Relaxed structures: Pnnm PtO2(010) on Fm-3m KF(100)

6 cells of PtO2(010) on 6 of KF(100), with [102] along [011]; the film is strained by +1.9% and −3.7% in the plane and +1.5% along its normal. The learned potential PET-MAD placed the film on the substrate, for up to three pairs of terminations. DFT then relaxed up to 6 Å on each side of the interface, with the rest of the substrate held and the rest of the film rigid, and the same atoms of each slab alone.

The interface (42 F, 42 K, 120 O and 60 Pt atoms), relaxed in r2SCAN+rVV10:
264
Lattice="7.4622 0 0 0 11.1933 0 0 0 56" pbc="T T F"
K 0 0 7.369
K 3.731 0 7.369
F 1.865 1.864 7.391
F 5.596 1.864 7.391
K 0 3.731 7.369
K 3.731 3.731 7.369
F 1.865 5.595 7.391
F 5.596 5.595 7.391
K 0 7.462 7.369
K 3.731 7.462 7.369
F 1.865 9.326 7.391
F 5.596 9.326 7.391
F 0.004 0.005 10.002
F 3.735 0.005 10.002
K 1.875 1.873 10.015
K 5.606 1.873 10.015
F 0.004 3.737 10.002
F 3.735 3.737 10.002
K 1.875 5.604 10.015
K 5.606 5.604 10.015
F 0.004 7.468 10.002
F 3.735 7.468 10.002
K 1.875 9.335 10.015
K 5.606 9.335 10.015
K 0 0 12.659
K 3.731 0 12.659
F 1.866 1.866 12.659
F 5.597 1.866 12.659
K 0 3.731 12.659
K 3.731 3.731 12.659
F 1.866 5.597 12.659
F 5.597 5.597 12.659
K 0 7.462 12.659
K 3.731 7.462 12.659
F 1.866 9.328 12.659
F 5.597 9.328 12.659
F 0 0 15.297
F 3.731 0 15.297
K 1.866 1.866 15.297
K 5.597 1.866 15.297
F 0 3.731 15.297
F 3.731 3.731 15.297
K 1.866 5.597 15.297
K 5.597 5.597 15.297
F 0 7.462 15.297
F 3.731 7.462 15.297
K 1.866 9.328 15.297
K 5.597 9.328 15.297
K 0 0 17.935
K 3.731 0 17.935
F 1.866 1.866 17.935
F 5.597 1.866 17.935
K 0 3.731 17.935
K 3.731 3.731 17.935
F 1.866 5.597 17.935
F 5.597 5.597 17.935
K 0 7.462 17.935
K 3.731 7.462 17.935
F 1.866 9.328 17.935
F 5.597 9.328 17.935
F 3.739 0.015 20.601
F 7.457 0.01 20.596
K 1.863 1.877 20.58
K 5.603 1.878 20.604
F 3.739 3.734 20.6
F 7.458 3.745 20.632
K 1.875 5.594 20.591
K 5.592 5.611 20.571
F 0.013 7.467 20.56
F 3.721 7.473 20.609
K 1.871 9.348 20.571
K 5.595 9.33 20.563
F 5.603 9.305 23.147
K 3.743 0.015 23.241
F 1.857 1.874 23.17
F 1.896 5.593 23.221
F 5.609 5.654 23.165
K 0.027 7.472 23.158
F 1.856 9.371 23.182
K 7.447 0.013 23.252
F 5.593 1.879 23.263
K 3.751 3.739 23.254
K 7.459 3.755 23.306
K 3.718 7.49 23.287
O 0.185 1.194 25.831
O 2.668 3.074 25.834
O 5.182 4.877 25.843
O 0.176 6.795 25.829
O 2.699 8.626 25.837
O 5.117 10.572 25.818
Pt 6.218 0.576 26.963
Pt 1.258 2.424 26.966
Pt 3.741 4.292 26.974
Pt 6.235 6.149 26.965
Pt 1.261 8.022 26.962
Pt 3.746 9.888 26.969
O 4.643 0.076 28.099
O 2.094 0.929 28.082
O 7.136 1.943 28.094
O 4.581 2.795 28.087
O 2.152 3.805 28.098
O 7.067 4.659 28.084
O 4.648 5.677 28.091
O 2.094 6.525 28.086
O 7.132 7.542 28.085
O 4.58 8.39 28.081
O 2.16 9.402 28.093
O 7.066 10.264 28.071
Pt 3.685 1.384 29.233
Pt 6.175 3.249 29.233
Pt 1.198 5.115 29.232
Pt 3.688 6.98 29.232
Pt 6.174 8.848 29.224
Pt 1.198 10.712 29.226
O 5.281 1.81 30.336
O 0.307 3.678 30.337
O 2.794 5.542 30.335
O 5.285 7.411 30.332
O 0.306 9.273 30.329
O 2.792 11.137 30.334
O 0.298 0.862 30.422
O 2.785 2.728 30.424
O 5.271 4.594 30.421
O 0.297 6.461 30.421
O 2.785 8.324 30.422
O 5.273 10.19 30.422
Pt 6.143 0.452 31.51
Pt 1.168 2.318 31.51
Pt 3.655 4.184 31.51
Pt 6.143 6.05 31.509
Pt 1.167 7.915 31.509
Pt 3.655 9.78 31.51
O 4.522 0.043 32.588
O 7.009 1.909 32.588
O 2.034 3.774 32.588
O 4.522 5.64 32.588
O 7.009 7.505 32.588
O 2.034 9.371 32.588
O 2.037 0.977 32.715
O 4.524 2.843 32.715
O 7.011 4.708 32.715
O 2.037 6.574 32.715
O 4.524 8.439 32.715
O 7.011 10.305 32.715
Pt 3.661 1.373 33.8
Pt 6.148 3.239 33.8
Pt 1.173 5.105 33.8
Pt 3.661 6.97 33.8
Pt 6.148 8.836 33.8
Pt 1.173 10.701 33.8
O 5.287 1.768 34.882
O 0.312 3.633 34.882
O 2.8 5.499 34.882
O 5.287 7.364 34.882
O 0.312 9.23 34.882
O 2.8 11.095 34.882
O 0.31 0.836 35.008
O 2.797 2.701 35.008
O 5.285 4.567 35.008
O 0.31 6.432 35.008
O 2.797 8.298 35.008
O 5.285 10.163 35.008
Pt 6.148 0.438 36.094
Pt 1.173 2.303 36.094
Pt 3.66 4.169 36.094
Pt 6.148 6.035 36.094
Pt 1.173 7.9 36.094
Pt 3.66 9.766 36.094
O 4.522 0.043 37.179
O 7.009 1.909 37.179
O 2.034 3.774 37.179
O 4.522 5.64 37.179
O 7.009 7.505 37.179
O 2.034 9.371 37.179
O 2.037 0.977 37.305
O 4.524 2.843 37.305
O 7.011 4.708 37.305
O 2.037 6.574 37.305
O 4.524 8.439 37.305
O 7.011 10.305 37.305
Pt 3.661 1.373 38.391
Pt 6.148 3.239 38.391
Pt 1.173 5.105 38.391
Pt 3.661 6.97 38.391
Pt 6.148 8.836 38.391
Pt 1.173 10.701 38.391
O 5.287 1.768 39.473
O 0.312 3.633 39.473
O 2.8 5.499 39.473
O 5.287 7.364 39.473
O 0.312 9.23 39.473
O 2.8 11.095 39.473
O 0.31 0.836 39.599
O 2.797 2.701 39.599
O 5.285 4.567 39.599
O 0.31 6.432 39.599
O 2.797 8.298 39.599
O 5.285 10.163 39.599
Pt 6.148 0.438 40.685
Pt 1.173 2.303 40.685
Pt 3.66 4.169 40.685
Pt 6.148 6.035 40.685
Pt 1.173 7.9 40.685
Pt 3.66 9.766 40.685
O 4.522 0.043 41.77
O 7.009 1.909 41.77
O 2.034 3.774 41.77
O 4.522 5.64 41.77
O 7.009 7.505 41.77
O 2.034 9.371 41.77
O 2.037 0.977 41.896
O 4.524 2.843 41.896
O 7.011 4.708 41.896
O 2.037 6.574 41.896
O 4.524 8.439 41.896
O 7.011 10.305 41.896
Pt 3.661 1.373 42.981
Pt 6.148 3.239 42.981
Pt 1.173 5.105 42.981
Pt 3.661 6.97 42.981
Pt 6.148 8.836 42.981
Pt 1.173 10.701 42.981
O 0.298 0.867 44.139
O 5.282 1.781 44.07
O 2.785 2.732 44.139
O 0.307 3.646 44.07
O 5.273 4.598 44.139
O 2.794 5.512 44.07
O 0.298 6.464 44.139
O 5.282 7.378 44.07
O 2.785 8.329 44.139
O 0.307 9.243 44.07
O 5.273 10.195 44.139
O 2.794 11.109 44.07
Pt 6.164 0.439 45.254
Pt 1.189 2.304 45.254
Pt 3.676 4.17 45.254
Pt 6.164 6.036 45.254
Pt 1.189 7.901 45.254
Pt 3.676 9.767 45.254
O 2.1 0.952 46.357
O 7.072 1.841 46.445
O 4.587 2.818 46.357
O 2.097 3.707 46.445
O 7.075 4.683 46.357
O 4.585 5.573 46.445
O 2.1 6.549 46.357
O 7.072 7.438 46.445
O 4.587 8.414 46.357
O 2.097 9.304 46.445
O 7.075 10.28 46.357
O 4.585 11.169 46.445
Pt 3.662 1.444 47.487
Pt 6.149 3.309 47.487
Pt 1.175 5.175 47.487
Pt 3.662 7.04 47.487
Pt 6.149 8.906 47.487
Pt 1.175 10.772 47.487
O 2.645 0.194 48.611
O 5.133 2.06 48.611
O 0.158 3.926 48.611
O 2.645 5.791 48.611
O 5.133 7.657 48.611
O 0.158 9.522 48.611

The strained slab of Pnnm PtO2(010) alone (120 O and 60 Pt atoms), relaxed in r2SCAN+rVV10:
180
Lattice="7.4622 0 0 0 11.1933 0 0 0 35.84" pbc="T T F"
O 0.206 1.223 6.512
O 2.693 3.089 6.513
O 5.181 4.955 6.512
O 0.206 6.82 6.513
O 2.693 8.686 6.512
O 5.181 10.551 6.513
Pt 6.262 0.587 7.648
Pt 1.287 2.453 7.647
Pt 3.774 4.319 7.648
Pt 6.262 6.184 7.648
Pt 1.287 8.05 7.647
Pt 3.774 9.915 7.648
O 4.674 0.102 8.775
O 2.117 0.957 8.762
O 7.162 1.967 8.776
O 4.605 2.823 8.762
O 2.187 3.833 8.775
O 7.092 4.688 8.762
O 4.674 5.698 8.776
O 2.117 6.554 8.761
O 7.161 7.564 8.775
O 4.605 8.419 8.762
O 2.187 9.429 8.776
O 7.092 10.285 8.762
Pt 3.712 1.408 9.909
Pt 6.199 3.273 9.909
Pt 1.225 5.139 9.909
Pt 3.711 7.005 9.909
Pt 6.199 8.87 9.909
Pt 1.225 10.736 9.909
O 5.304 1.836 11.014
O 0.33 3.702 11.013
O 2.817 5.567 11.014
O 5.304 7.433 11.013
O 0.33 9.298 11.014
O 2.818 11.164 11.013
O 0.323 0.887 11.099
O 2.811 2.753 11.099
O 5.298 4.619 11.099
O 0.323 6.484 11.099
O 2.81 8.35 11.099
O 5.298 10.215 11.099
Pt 6.168 0.477 12.187
Pt 1.193 2.342 12.187
Pt 3.68 4.208 12.187
Pt 6.168 6.074 12.187
Pt 1.193 7.939 12.187
Pt 3.68 9.805 12.187
O 4.546 0.066 13.264
O 7.033 1.932 13.264
O 2.059 3.797 13.264
O 4.546 5.663 13.264
O 7.033 7.528 13.264
O 2.059 9.394 13.264
O 2.061 1 13.39
O 4.548 2.865 13.39
O 7.036 4.731 13.39
O 2.061 6.597 13.39
O 4.548 8.462 13.39
O 7.036 10.328 13.39
Pt 3.685 1.396 14.475
Pt 6.172 3.262 14.475
Pt 1.198 5.128 14.475
Pt 3.685 6.993 14.475
Pt 6.172 8.859 14.475
Pt 1.198 10.724 14.475
O 5.312 1.791 15.557
O 0.337 3.656 15.557
O 2.824 5.522 15.557
O 5.312 7.387 15.557
O 0.337 9.253 15.557
O 2.824 11.118 15.557
O 0.334 0.859 15.683
O 2.822 2.724 15.683
O 5.309 4.59 15.683
O 0.334 6.455 15.683
O 2.822 8.321 15.683
O 5.309 10.186 15.683
Pt 6.172 0.461 16.77
Pt 1.197 2.326 16.77
Pt 3.685 4.192 16.77
Pt 6.172 6.057 16.77
Pt 1.197 7.923 16.77
Pt 3.685 9.789 16.77
O 4.546 0.066 17.855
O 7.033 1.932 17.855
O 2.059 3.797 17.855
O 4.546 5.663 17.855
O 7.033 7.528 17.855
O 2.059 9.394 17.855
O 2.061 1 17.981
O 4.548 2.865 17.981
O 7.036 4.731 17.981
O 2.061 6.597 17.981
O 4.548 8.462 17.981
O 7.036 10.328 17.981
Pt 3.685 1.396 19.066
Pt 6.172 3.262 19.066
Pt 1.198 5.128 19.066
Pt 3.685 6.993 19.066
Pt 6.172 8.859 19.066
Pt 1.198 10.724 19.066
O 5.312 1.791 20.148
O 0.337 3.656 20.148
O 2.824 5.522 20.148
O 5.312 7.387 20.148
O 0.337 9.253 20.148
O 2.824 11.118 20.148
O 0.334 0.859 20.274
O 2.822 2.724 20.274
O 5.309 4.59 20.274
O 0.334 6.455 20.274
O 2.822 8.321 20.274
O 5.309 10.186 20.274
Pt 6.172 0.461 21.361
Pt 1.197 2.326 21.361
Pt 3.685 4.192 21.361
Pt 6.172 6.057 21.361
Pt 1.197 7.923 21.361
Pt 3.685 9.789 21.361
O 4.546 0.066 22.445
O 7.033 1.932 22.445
O 2.059 3.797 22.445
O 4.546 5.663 22.445
O 7.033 7.528 22.445
O 2.059 9.394 22.445
O 2.061 1 22.572
O 4.548 2.865 22.572
O 7.036 4.731 22.572
O 2.061 6.597 22.572
O 4.548 8.462 22.572
O 7.036 10.328 22.572
Pt 3.685 1.396 23.657
Pt 6.172 3.262 23.657
Pt 1.198 5.128 23.657
Pt 3.685 6.993 23.657
Pt 6.172 8.859 23.657
Pt 1.198 10.724 23.657
O 5.306 1.804 24.745
O 0.331 3.669 24.745
O 2.819 5.535 24.745
O 5.306 7.4 24.745
O 0.331 9.266 24.745
O 2.819 11.132 24.745
O 0.322 0.89 24.815
O 2.81 2.755 24.815
O 5.297 4.621 24.815
O 0.322 6.486 24.815
O 2.81 8.352 24.815
O 5.297 10.218 24.815
Pt 6.188 0.462 25.929
Pt 1.213 2.327 25.929
Pt 3.701 4.193 25.929
Pt 6.188 6.059 25.929
Pt 1.213 7.924 25.929
Pt 3.701 9.79 25.929
O 2.124 0.975 27.033
O 4.612 2.841 27.033
O 7.099 4.706 27.033
O 2.124 6.572 27.033
O 4.612 8.437 27.033
O 7.099 10.303 27.033
O 7.096 1.864 27.12
O 2.122 3.73 27.12
O 4.609 5.596 27.12
O 7.096 7.461 27.12
O 2.122 9.327 27.12
O 4.609 11.192 27.12
Pt 3.687 1.467 28.163
Pt 6.174 3.332 28.163
Pt 1.199 5.198 28.163
Pt 3.687 7.063 28.163
Pt 6.174 8.929 28.163
Pt 1.199 10.794 28.163
O 2.67 0.217 29.287
O 5.157 2.083 29.287
O 0.182 3.948 29.287
O 2.67 5.814 29.287
O 5.157 7.679 29.287
O 0.182 9.545 29.287
